Relaxed surfaces of AgBi2Te4 (R-3m)

Miller indices refer to the conventional cell with roughly a = 4.3 Å, c = 40.9 Å. A slab's termination, or an adsorbate's site, needn't be the most stable one. Unless it was free, the lattice is the bulk crystal's, which may come from another functional.

A (0001) slab (AgBi2Te4), relaxed in r2SCAN:
7
Lattice="4.3378 0 0 -2.1689 3.7567 0 0 0 25.1487" pbc="T T F"
Te 0 0 7.193
Bi 0 2.504 8.954
Te 2.169 1.252 10.981
Ag 0 0 12.574
Te 0 2.504 14.168
Bi 2.169 1.252 16.195
Te 0 0 17.956

A (0001) slab with CO2H added as an adsorbate (Ag3Bi6CHO2Te12), relaxed in r2SCAN with the first 15 atoms held:
25
Lattice="0 7.5133 0 -6.5067 3.7567 0 0 0 25.1487" pbc="T T F"
Te 0 0 5.943
Te -2.169 3.757 5.943
Te -4.338 7.513 5.943
Bi -4.338 2.504 7.704
Bi 0 2.504 7.704
Bi -2.169 6.261 7.704
Te -2.169 1.252 9.731
Te -4.338 5.009 9.731
Te 0 5.009 9.731
Ag 0 0 11.324
Ag -2.169 3.757 11.324
Ag -4.338 7.513 11.324
Te -4.338 2.504 12.918
Te 0 2.504 12.918
Te -2.169 6.261 12.918
Bi -2.33 1.385 14.82
Bi -0.02 4.885 14.928
Bi -4.258 5.093 14.918
Te -6.496 3.761 16.735
Te -2.181 3.757 16.711
Te -4.339 7.52 16.717
H -5.159 5.397 18.635
C -5.456 3.513 18.708
O -5.017 4.648 19.238
O -5.354 9.963 19.22
